Relaxed crystal structures

Zn16Si8O31Se (P1), relaxed in r2SCANh:
{"group": "P1", "cell": {"a": 9.675, "b": 9.623, "c": 9.53, "alpha": 94.56, "beta": 62.36, "gamma": 62.39}, "sites": [["Zn", "1a", 0.75, 0.5155, 0.3595], ["Zn", "1a", 0.6544, 0.9274, 0.2246], ["Zn", "1a", 0.7491, 0.803, 0.5099], ["Zn", "1a", 0.8801, 0.0419, 0.3749], ["Zn", "1a", 0.2408, 0.2141, 0.6091], ["Zn", "1a", 0.1498, 0.6902, 0.4765], ["Zn", "1a", 0.2569, 0.5467, 0.7451], ["Zn", "1a", 0.3349, 0.8467, 0.6404], ["Zn", "1a", 0.7473, -0.0382, 0.8546], ["Zn", "1a", 0.6575, 0.4261, 0.7163], ["Zn", "1a", 0.7496, 0.3034, 0.0133], ["Zn", "1a", 0.8388, 0.5898, 0.8849], ["Zn", "1a", 0.267, 0.6981, 0.0889], ["Zn", "1a", 0.1488, 0.1792, 0.9788], ["Zn", "1a", 0.2496, 0.0601, 0.2575], ["Zn", "1a", 0.3325, 0.3353, 0.1239], ["Si", "1a", 0.0071, -0.0654, -0.0165], ["Si", "1a", 0.4711, 0.3217, 0.36], ["Si", "1a", 0.4972, 0.7006, 0.2403], ["Si", "1a", -0.0019, 0.0744, 0.6221], ["Si", "1a", -0.0001, 0.4529, 0.4954], ["Si", "1a", 0.5003, 0.8212, 0.8657], ["Si", "1a", 0.4994, 0.192, 0.7393], ["Si", "1a", 0.0066, 0.5729, 0.1068], ["Se", "1a", 0.7249, 0.2868, 0.334], ["O", "1a", 0.4665, 0.1608, 0.3946], ["O", "1a", 0.8082, 0.742, 0.2742], ["O", "1a", 0.0243, 0.0814, 0.4414], ["O", "1a", 0.3095, 0.7138, 0.2719], ["O", "1a", 0.0314, 0.8915, 0.1368], ["O", "1a", 0.6919, 0.0301, 0.5643], ["O", "1a", 0.9863, 0.6251, 0.4727], ["O", "1a", 0.1878, 0.0427, 0.6028], ["O", "1a", 0.9798, 0.9171, 0.6535], ["O", "1a", 0.2885, 0.4962, 0.523], ["O", "1a", 0.5128, 0.8401, 0.6914], ["O", "1a", 0.8047, 0.4814, 0.5333], ["O", "1a", 0.5059, 0.6829, 0.4051], ["O", "1a", 0.197, 0.7753, 0.8058], ["O", "1a", 0.4804, 0.3683, 0.7294], ["O", "1a", 0.6904, 0.7898, 0.8475], ["O", "1a", 0.4918, 0.6588, 0.8927], ["O", "1a", 0.8048, 0.2506, 0.7785], ["O", "1a", 0.016, 0.5911, 0.9349], ["O", "1a", 0.3087, 0.21, 0.7732], ["O", "1a", 0.0141, 0.4164, 0.654], ["O", "1a", 0.691, 0.5364, 0.0687], ["O", "1a", 1.0001, 0.1032, 0.9534], ["O", "1a", 0.1937, 0.5407, 0.0932], ["O", "1a", 0.9963, 0.4134, 0.14], ["O", "1a", 0.3059, -0.0046, 0.0263], ["O", "1a", 0.5015, 0.3368, 0.1809], ["O", "1a", 0.811, -0.0408, 0.024], ["O", "1a", 0.5153, 0.1564, 0.8975], ["O", "1a", 0.1858, 0.2916, 0.3181], ["O", "1a", 0.4862, 0.871, 0.2154]]}

Zn16GeSi7O32 (I-4), relaxed in r2SCANh:
{"group": "I-4", "cell": {"a": 9.91, "c": 12.929}, "sites": [["Zn", "8g", 0.0465, 0.2015, 0.3114], ["Zn", "8g", 0.0473, 0.2058, 0.81], ["Zn", "8g", 0.0478, 0.6986, 0.063], ["Zn", "8g", 0.0476, 0.7038, 0.5623], ["Ge", "2a", 0, 0, 0], ["Si", "2b", 0, 0, 0.5], ["Si", "2c", 0, 0.5, 0.25], ["Si", "2d", 0, 0.5, 0.75], ["Si", "8g", 0.2496, 0.7502, 0.8758], ["O", "8g", 0.0866, 0.3946, 0.3207], ["O", "8g", 0.0891, 0.8968, 0.5712], ["O", "8g", 0.0906, 0.3978, 0.8205], ["O", "8g", 0.0954, 0.8888, 0.0752], ["O", "8g", 0.1453, 0.3389, 0.5543], ["O", "8g", 0.1454, 0.8392, 0.8052], ["O", "8g", 0.146, 0.3389, 0.0539], ["O", "8g", 0.1468, 0.8386, 0.305]]}

Zn16ZrSi7O32 (I-4), relaxed in r2SCANh:
{"group": "I-4", "cell": {"a": 9.92, "c": 13.086}, "sites": [["Zn", "8g", 0.0461, 0.1967, 0.3087], ["Zn", "8g", 0.049, 0.7042, 0.5612], ["Zn", "8g", 0.0516, 0.2114, 0.806], ["Zn", "8g", 0.0522, 0.6907, 0.0659], ["Zr", "2a", 0, 0, 0], ["Si", "2b", 0, 0, 0.5], ["Si", "2c", 0, 0.5, 0.25], ["Si", "2d", 0, 0.5, 0.75], ["Si", "8g", 0.2481, 0.7513, 0.8778], ["O", "8g", 0.0804, 0.3904, 0.3198], ["O", "8g", 0.0891, 0.8976, 0.5714], ["O", "8g", 0.0949, 0.402, 0.8194], ["O", "8g", 0.1057, 0.8758, 0.0837], ["O", "8g", 0.1418, 0.8403, 0.8088], ["O", "8g", 0.1439, 0.3372, 0.0532], ["O", "8g", 0.1442, 0.3394, 0.5541], ["O", "8g", 0.1484, 0.8372, 0.3079]]}

Zn16Si8O31Te (P1), relaxed in r2SCANh:
{"group": "P1", "cell": {"a": 9.513, "b": 9.539, "c": 9.683, "alpha": 94.58, "beta": 62.61, "gamma": 63.55}, "sites": [["Zn", "1a", 0.75, 0.5155, 0.3595], ["Zn", "1a", 0.6792, 0.9677, 0.2216], ["Zn", "1a", 0.737, 0.8719, 0.5226], ["Zn", "1a", 0.8583, 0.1426, 0.3995], ["Zn", "1a", 0.2617, 0.2751, 0.6087], ["Zn", "1a", 0.1166, 0.781, 0.4758], ["Zn", "1a", 0.2584, 0.6274, 0.8471], ["Zn", "1a", 0.3511, 0.8827, 0.6397], ["Zn", "1a", 0.7594, 0.0219, 0.8684], ["Zn", "1a", 0.6769, 0.4905, 0.7373], ["Zn", "1a", 0.7699, 0.3659, 0.0096], ["Zn", "1a", 0.8639, 0.6411, 0.8799], ["Zn", "1a", 0.259, 0.7805, 0.1102], ["Zn", "1a", 0.1708, 0.2391, 0.9859], ["Zn", "1a", 0.2627, 0.1177, 0.2638], ["Zn", "1a", 0.3553, 0.3943, 0.1352], ["Si", "1a", 0.0076, 0.0139, 0.0137], ["Si", "1a", 0.5447, 0.338, 0.3409], ["Si", "1a", 0.5112, 0.7542, 0.2446], ["Si", "1a", 0.0111, 0.1371, 0.6291], ["Si", "1a", 0.0018, 0.5048, 0.4944], ["Si", "1a", 0.5088, 0.8805, 0.877], ["Si", "1a", 0.513, 0.2505, 0.7549], ["Si", "1a", -0.0016, 0.6297, 0.1393], ["Te", "1a", 0.282, 0.5876, 0.5791], ["O", "1a", 0.5084, 0.1933, 0.3906], ["O", "1a", 0.8157, 0.8033, 0.2922], ["O", "1a", 0.0308, 0.1491, 0.4536], ["O", "1a", 0.3169, 0.7727, 0.2775], ["O", "1a", 0.0204, 0.9771, 0.172], ["O", "1a", 0.6978, 0.0963, 0.58], ["O", "1a", 0.9753, 0.6828, 0.4747], ["O", "1a", 0.2057, 0.0955, 0.6123], ["O", "1a", 0.9771, 0.9868, 0.6627], ["O", "1a", 0.7266, 0.3199, 0.3341], ["O", "1a", 0.5158, 0.8981, 0.7074], ["O", "1a", 0.812, 0.5153, 0.5263], ["O", "1a", 0.5348, 0.7265, 0.399], ["O", "1a", 0.2038, 0.8565, 0.8518], ["O", "1a", 0.507, 0.4228, 0.7485], ["O", "1a", 0.704, 0.8464, 0.8556], ["O", "1a", 0.4966, 0.7186, 0.9087], ["O", "1a", 0.8251, 0.3076, 0.7859], ["O", "1a", 0.0062, 0.6539, 0.9722], ["O", "1a", 0.3186, 0.2737, 0.7843], ["O", "1a", 0.0108, 0.4675, 0.6544], ["O", "1a", 0.6993, 0.5981, 0.0723], ["O", "1a", 0.994, 0.1854, 0.9886], ["O", "1a", 0.201, 0.5992, 0.1024], ["O", "1a", 0.9922, 0.466, 0.1655], ["O", "1a", 0.3197, 0.0514, 0.0354], ["O", "1a", 0.5467, 0.3709, 0.1781], ["O", "1a", 0.8239, 0.0196, 0.0349], ["O", "1a", 0.5228, 0.2143, 0.9138], ["O", "1a", 0.1977, 0.3512, 0.3234], ["O", "1a", 0.4945, 0.9281, 0.2242]]}

Zn16Si8O31S (P1), relaxed in r2SCANh:
{"group": "P1", "cell": {"a": 9.638, "b": 9.593, "c": 9.525, "alpha": 94.59, "beta": 62.44, "gamma": 62.47}, "sites": [["Zn", "1a", 0.75, 0.5155, 0.3595], ["Zn", "1a", 0.6545, 0.9431, 0.227], ["Zn", "1a", 0.7487, 0.8176, 0.5106], ["Zn", "1a", 0.872, 0.0665, 0.3786], ["Zn", "1a", 0.2421, 0.2284, 0.61], ["Zn", "1a", 0.1501, 0.7032, 0.4787], ["Zn", "1a", 0.255, 0.5635, 0.7502], ["Zn", "1a", 0.3369, 0.8592, 0.6408], ["Zn", "1a", 0.7476, -0.0234, 0.8563], ["Zn", "1a", 0.6568, 0.4416, 0.7215], ["Zn", "1a", 0.7496, 0.318, 0.0147], ["Zn", "1a", 0.8394, 0.6036, 0.8867], ["Zn", "1a", 0.2634, 0.7155, 0.0939], ["Zn", "1a", 0.1505, 0.1942, 0.9802], ["Zn", "1a", 0.2496, 0.0735, 0.2598], ["Zn", "1a", 0.3343, 0.3501, 0.1276], ["Si", "1a", 0.0057, -0.048, -0.0125], ["Si", "1a", 0.4762, 0.3366, 0.3635], ["Si", "1a", 0.4977, 0.7141, 0.2431], ["Si", "1a", -0.0018, 0.0884, 0.6233], ["Si", "1a", -0.0007, 0.466, 0.4968], ["Si", "1a", 0.5001, 0.836, 0.8683], ["Si", "1a", 0.4995, 0.2075, 0.7415], ["Si", "1a", 0.0044, 0.5877, 0.1112], ["S", "1a", 0.7203, 0.2986, 0.3355], ["O", "1a", 0.4692, 0.176, 0.3979], ["O", "1a", 0.808, 0.7585, 0.2763], ["O", "1a", 0.0216, 0.0982, 0.4441], ["O", "1a", 0.3088, 0.7286, 0.275], ["O", "1a", 0.0287, 0.9107, 0.1418], ["O", "1a", 0.6917, 0.0459, 0.5667], ["O", "1a", 0.9853, 0.6388, 0.475], ["O", "1a", 0.1888, 0.0561, 0.6039], ["O", "1a", 0.9805, 0.9305, 0.655], ["O", "1a", 0.2925, 0.5112, 0.5259], ["O", "1a", 0.513, 0.8547, 0.694], ["O", "1a", 0.8046, 0.492, 0.5338], ["O", "1a", 0.5082, 0.693, 0.4068], ["O", "1a", 0.1959, 0.7924, 0.8104], ["O", "1a", 0.4817, 0.3835, 0.7295], ["O", "1a", 0.6907, 0.8042, 0.8503], ["O", "1a", 0.4904, 0.6739, 0.8967], ["O", "1a", 0.8052, 0.2642, 0.7807], ["O", "1a", 0.0154, 0.6053, 0.9383], ["O", "1a", 0.308, 0.2259, 0.7757], ["O", "1a", 0.0138, 0.4305, 0.6556], ["O", "1a", 0.6913, 0.5505, 0.071], ["O", "1a", 0.9972, 0.1218, 0.9592], ["O", "1a", 0.1933, 0.5547, 0.0961], ["O", "1a", 0.9931, 0.428, 0.1443], ["O", "1a", 0.3061, 0.0104, 0.0287], ["O", "1a", 0.5032, 0.3526, 0.1853], ["O", "1a", 0.81, -0.0244, 0.0265], ["O", "1a", 0.5152, 0.1726, 0.9002], ["O", "1a", 0.1866, 0.3051, 0.3199], ["O", "1a", 0.4859, 0.8855, 0.2195]]}

Zn16SnSi7O32 (I-4), relaxed in r2SCANh:
{"group": "I-4", "cell": {"a": 9.924, "c": 13.053}, "sites": [["Zn", "8g", 0.0459, 0.1979, 0.3092], ["Zn", "8g", 0.0489, 0.7044, 0.5616], ["Zn", "8g", 0.0497, 0.2105, 0.8062], ["Zn", "8g", 0.0507, 0.6914, 0.0649], ["Sn", "2a", 0, 0, 0], ["Si", "2b", 0, 0, 0.5], ["Si", "2c", 0, 0.5, 0.25], ["Si", "2d", 0, 0.5, 0.75], ["Si", "8g", 0.2484, 0.751, 0.8774], ["O", "8g", 0.0817, 0.3914, 0.32], ["O", "8g", 0.0892, 0.8976, 0.5714], ["O", "8g", 0.094, 0.4011, 0.8196], ["O", "8g", 0.1051, 0.8768, 0.0826], ["O", "8g", 0.1429, 0.8399, 0.8078], ["O", "8g", 0.1442, 0.3393, 0.5544], ["O", "8g", 0.1448, 0.3378, 0.0534], ["O", "8g", 0.1481, 0.8376, 0.3072]]}

Zn16TiSi7O32 (I-4), relaxed in r2SCANh:
{"group": "I-4", "cell": {"a": 9.906, "c": 12.995}, "sites": [["Zn", "8g", 0.0467, 0.1998, 0.3106], ["Zn", "8g", 0.0481, 0.7036, 0.5618], ["Zn", "8g", 0.0491, 0.2074, 0.8086], ["Zn", "8g", 0.0496, 0.6964, 0.0641], ["Ti", "2a", 0, 0, 0], ["Si", "2b", 0, 0, 0.5], ["Si", "2c", 0, 0.5, 0.25], ["Si", "2d", 0, 0.5, 0.75], ["Si", "8g", 0.249, 0.7507, 0.8764], ["O", "8g", 0.0847, 0.3933, 0.3204], ["O", "8g", 0.0891, 0.8969, 0.5711], ["O", "8g", 0.092, 0.3991, 0.8202], ["O", "8g", 0.0983, 0.8851, 0.0781], ["O", "8g", 0.1442, 0.8392, 0.8059], ["O", "8g", 0.1451, 0.338, 0.0536], ["O", "8g", 0.1451, 0.3393, 0.5542], ["O", "8g", 0.1471, 0.8383, 0.3063]]}

MgZn15Si8O32 (C2), relaxed in r2SCANh:
{"group": "C2", "cell": {"a": 12.884, "b": 13.966, "c": 9.51, "beta": 132.59}, "sites": [["Mg", "2a", 0, 0, 0], ["Zn", "2a", 0, 0.5006, 0], ["Zn", "2b", 0, 0.2504, 0.5], ["Zn", "2b", 0, 0.7501, 0.5], ["Zn", "4c", 0.0783, 0.4539, 0.4064], ["Zn", "4c", 0.0781, 0.7043, 0.907], ["Zn", "4c", 0.0781, 0.953, 0.4067], ["Zn", "4c", 0.0785, 0.2029, 0.9066], ["Zn", "4c", 0.2486, 0.4065, 0.9993], ["Zn", "4c", 0.2497, 0.6565, 0.4998], ["Si", "4c", 0.1871, 0.3283, 0.2498], ["Si", "4c", 0.1873, 0.579, 0.7507], ["Si", "4c", 0.1877, 0.0785, 0.75], ["Si", "4c", 0.1879, 0.829, 0.2515], ["O", "4c", 0.1094, 0.1751, 0.7354], ["O", "4c", 0.1091, 0.425, 0.2351], ["O", "4c", 0.109, 0.6756, 0.7361], ["O", "4c", 0.1096, 0.9253, 0.2364], ["O", "4c", 0.1234, 0.2317, 0.2646], ["O", "4c", 0.1233, 0.4824, 0.7649], ["O", "4c", 0.124, 0.7321, 0.2648], ["O", "4c", 0.1241, 0.9819, 0.765], ["O", "4c", 0.1453, 0.0851, 0.0579], ["O", "4c", 0.1447, 0.336, 0.5566], ["O", "4c", 0.1451, 0.5861, 0.0574], ["O", "4c", 0.1455, 0.8355, 0.558], ["O", "4c", 0.1613, 0.5718, 0.5572], ["O", "4c", 0.1615, 0.8225, 0.0575], ["O", "4c", 0.162, 0.071, 0.557], ["O", "4c", 0.1615, 0.3208, 0.0568]]}
